Relaxed structures: C2/m NbAs2(10-1) on Cmcm Ca3VN3(001)

3 cells of NbAs2(10-1) on 2 of Ca3VN3(001), with [101] along [100]; the film is strained by +1.0% and −3.0% in the plane and +0.9% along its normal. The learned potential PET-MAD placed the film on the substrate, for up to three pairs of terminations. DFT then relaxed up to 6 Å on each side of the interface, with the rest of the substrate held and the rest of the film rigid, and the same atoms of each slab alone.

The interface (48 As, 54 Ca, 54 N, 24 Nb and 18 V atoms), relaxed in r2SCAN+rVV10:
198
Lattice="5.4002 6.5583 0 -7.9647 6.5583 0 0 0 50.4" pbc="T T F"
Ca -7.155 5.895 7.115
Ca -0.473 5.895 7.115
V -3.724 8.565 7.147
V 2.959 8.565 7.147
Ca 0.593 2.573 7.21
N -1.967 3.75 7.201
Ca -3.696 5.477 7.212
Ca 2.987 5.477 7.212
N -5.35 7.768 7.194
N 1.333 7.768 7.194
Ca -0.689 9.131 7.21
N -3.25 10.308 7.201
N -2.324 7.412 7.254
N 4.359 7.412 7.254
N 0.662 2.843 9.632
Ca -1.914 3.931 9.627
V -5.564 4.583 9.589
V 1.119 4.583 9.589
N -3.946 5.366 9.632
N 2.737 5.366 9.632
N -6.962 5.736 9.592
N -0.28 5.736 9.592
Ca -5.504 7.684 9.626
Ca 1.178 7.684 9.626
N -0.62 9.401 9.632
Ca -3.197 10.489 9.627
Ca -0.885 0.731 9.655
Ca -2.167 7.289 9.655
N -1.012 0.833 12.112
V -2.411 1.986 12.112
Ca 0.626 2.636 12.112
N -1.947 3.732 12.112
Ca -3.749 5.439 12.112
Ca 2.934 5.439 12.112
Ca -7.101 5.847 12.112
Ca -0.419 5.847 12.112
N -2.294 7.391 12.112
N -5.318 7.753 12.112
N 1.364 7.753 12.112
V -3.694 8.544 12.112
Ca -0.657 9.194 12.112
N -3.229 10.29 12.112
Ca -0.864 0.711 14.635
N 0.665 2.827 14.635
Ca -1.908 3.923 14.635
V -5.553 4.573 14.635
V 1.129 4.573 14.635
N -3.929 5.364 14.635
N 2.754 5.364 14.635
N -6.953 5.725 14.635
N -0.27 5.725 14.635
Ca -2.146 7.269 14.635
Ca -5.498 7.678 14.635
Ca 1.184 7.678 14.635
N -0.618 9.385 14.635
Ca -3.19 10.481 14.635
N -1.012 0.833 17.159
V -2.411 1.986 17.159
Ca 0.626 2.636 17.159
N -1.947 3.732 17.159
Ca -3.749 5.439 17.159
Ca 2.934 5.439 17.159
Ca -7.101 5.847 17.159
Ca -0.419 5.847 17.159
N -2.294 7.391 17.159
N -5.318 7.753 17.159
N 1.364 7.753 17.159
V -3.694 8.544 17.159
Ca -0.657 9.194 17.159
N -3.229 10.29 17.159
Ca -0.864 0.711 19.682
N 0.665 2.827 19.682
Ca -1.908 3.923 19.682
V -5.553 4.573 19.682
V 1.129 4.573 19.682
N -3.929 5.364 19.682
N 2.754 5.364 19.682
N -6.953 5.725 19.682
N -0.27 5.725 19.682
Ca -2.146 7.269 19.682
Ca -5.498 7.678 19.682
Ca 1.184 7.678 19.682
N -0.618 9.385 19.682
Ca -3.19 10.481 19.682
N -1.012 0.833 22.205
V -2.411 1.986 22.205
Ca 0.626 2.636 22.205
N -1.947 3.732 22.205
Ca -3.749 5.439 22.205
Ca 2.934 5.439 22.205
Ca -7.101 5.847 22.205
Ca -0.419 5.847 22.205
N -2.294 7.391 22.205
N -5.318 7.753 22.205
N 1.364 7.753 22.205
V -3.694 8.544 22.205
Ca -0.657 9.194 22.205
N -3.229 10.29 22.205
Ca -5.532 7.653 24.64
N 0.627 2.836 24.678
V 1.103 4.574 24.733
N -3.93 5.356 24.725
N 2.723 5.369 24.69
N -0.286 5.729 24.719
Ca -2.119 7.287 24.707
Ca 4.535 7.25 24.665
N -0.561 9.38 24.718
Ca -3.203 10.505 24.688
N -1.556 12.265 24.669
Ca -1.918 3.928 24.752
V -5.546 4.566 24.8
Ca 1.19 7.66 24.759
N -5.228 7.939 26.879
N 4.3 7.413 26.966
N -2.325 7.547 26.994
N -3.268 10.378 27.035
N -1.971 3.627 27.143
Ca 0.61 2.56 27.21
N 1.452 7.728 27.179
Ca -1.872 12.386 27.22
Ca 2.893 5.458 27.27
Ca -3.691 5.552 27.323
Ca -0.453 5.865 27.28
V -3.704 8.671 27.335
Ca -0.55 9.125 27.417
V 3.02 8.499 27.588
As 0.921 4.382 29.55
As -1.803 6.571 29.716
As -4.441 8.664 29.706
As -1.41 1.601 30.004
As -4.164 3.798 29.961
As -6.662 5.976 30.023
Nb -1.599 4.126 30.74
Nb 1.088 1.924 30.85
Nb -4.215 6.278 30.904
Nb 2.899 4.111 31.369
Nb 0.238 6.325 31.381
Nb -2.4 8.525 31.41
As 2.833 6.764 31.708
As 0.2 8.955 31.731
As -2.477 11.161 31.707
As 0.476 3.926 32.538
As -2.135 6.099 32.575
As -4.791 8.321 32.592
As 0.305 0.984 33.225
As -2.336 3.192 33.211
As -5.016 5.35 33.245
As 3.397 4.75 33.879
As 0.756 6.932 33.887
As -1.903 9.122 33.91
Nb 3.299 7.327 34.377
Nb 0.645 9.506 34.391
Nb -2.025 11.691 34.391
Nb -0.262 3.003 34.982
Nb -2.917 5.189 34.982
Nb -5.572 7.375 34.982
As 2.286 3.405 35.531
As -0.369 5.591 35.531
As -3.024 7.778 35.531
As -0.014 0.596 36.173
As -2.669 2.782 36.173
As -5.324 4.968 36.173
As 2.565 6.426 36.891
As -0.09 8.613 36.891
As -2.745 10.799 36.891
As 0.264 3.621 37.529
As -2.391 5.807 37.529
As -5.046 7.993 37.529
Nb 2.813 4.02 38.08
Nb 0.158 6.206 38.08
Nb -2.497 8.392 38.08
Nb 4.663 6.268 38.665
Nb 2.008 8.454 38.665
Nb -0.647 10.64 38.665
As -0.837 2.296 39.18
As -3.492 4.482 39.18
As -6.147 6.668 39.18
As 2.255 6.05 39.823
As -0.4 8.236 39.823
As -3.055 10.422 39.823
As 2.076 3.125 40.499
As -0.579 5.311 40.499
As -3.234 7.497 40.499
As -0.264 0.289 41.306
As -2.918 2.475 41.306
As -5.574 4.661 41.306
Nb -0.316 2.928 41.693
Nb -2.971 5.114 41.693
Nb -5.626 7.3 41.693
Nb 1.536 5.176 42.235
Nb -1.119 7.362 42.235
Nb -3.773 9.548 42.235
As 4.03 5.504 42.964
As 1.375 7.69 42.964
As -1.28 9.876 42.964
As 1.751 2.736 43.383
As -0.904 4.922 43.383
As -3.559 7.108 43.383

The strained slab of C2/m NbAs2(10-1) alone (48 As and 24 Nb atoms), relaxed in r2SCAN+rVV10:
72
Lattice="5.4002 6.5583 0 -7.9647 6.5583 0 0 0 26.88" pbc="T T F"
As 0.851 4.377 6.537
As -1.804 6.563 6.538
As -4.458 8.749 6.538
As -1.441 1.593 7.051
As -4.096 3.779 7.051
As -6.751 5.965 7.051
Nb 1.061 1.925 7.719
Nb -1.595 4.112 7.718
Nb -4.25 6.298 7.719
Nb 2.902 4.163 8.262
Nb 0.248 6.348 8.263
Nb -2.407 8.535 8.262
As 2.838 6.79 8.688
As 0.183 8.975 8.688
As -2.472 11.161 8.688
As 0.5 3.951 9.443
As -2.154 6.136 9.443
As -4.809 8.323 9.443
As 0.319 1.025 10.146
As -2.336 3.212 10.146
As -4.991 5.398 10.146
As 3.401 4.766 10.795
As 0.746 6.953 10.795
As -1.909 9.139 10.795
Nb 3.297 7.345 11.311
Nb 0.642 9.531 11.311
Nb -2.013 11.717 11.311
Nb -0.26 3.027 11.891
Nb -2.915 5.213 11.891
Nb -5.57 7.399 11.891
As 2.287 3.429 12.441
As -0.368 5.615 12.441
As -3.023 7.801 12.441
As -0.012 0.62 13.083
As -2.667 2.806 13.083
As -5.322 4.992 13.083
As 2.567 6.45 13.801
As -0.088 8.636 13.801
As -2.743 10.822 13.801
As 0.266 3.644 14.439
As -2.389 5.83 14.439
As -5.044 8.017 14.439
Nb 2.814 4.043 14.99
Nb 0.159 6.229 14.99
Nb -2.495 8.416 14.99
Nb 4.664 6.291 15.575
Nb 2.009 8.477 15.575
Nb -0.646 10.663 15.575
As -0.836 2.319 16.09
As -3.49 4.505 16.09
As -6.145 6.692 16.09
As 2.257 6.073 16.732
As -0.398 8.259 16.732
As -3.053 10.446 16.732
As 2.077 3.149 17.409
As -0.577 5.335 17.409
As -3.232 7.521 17.409
As -0.262 0.313 18.215
As -2.917 2.499 18.215
As -5.572 4.685 18.215
Nb -0.315 2.952 18.602
Nb -2.969 5.138 18.602
Nb -5.624 7.324 18.602
Nb 1.538 5.199 19.145
Nb -1.117 7.386 19.145
Nb -3.772 9.572 19.145
As 4.031 5.528 19.873
As 1.376 7.714 19.873
As -1.279 9.9 19.873
As 1.753 2.76 20.293
As -0.902 4.946 20.293
As -3.557 7.132 20.293
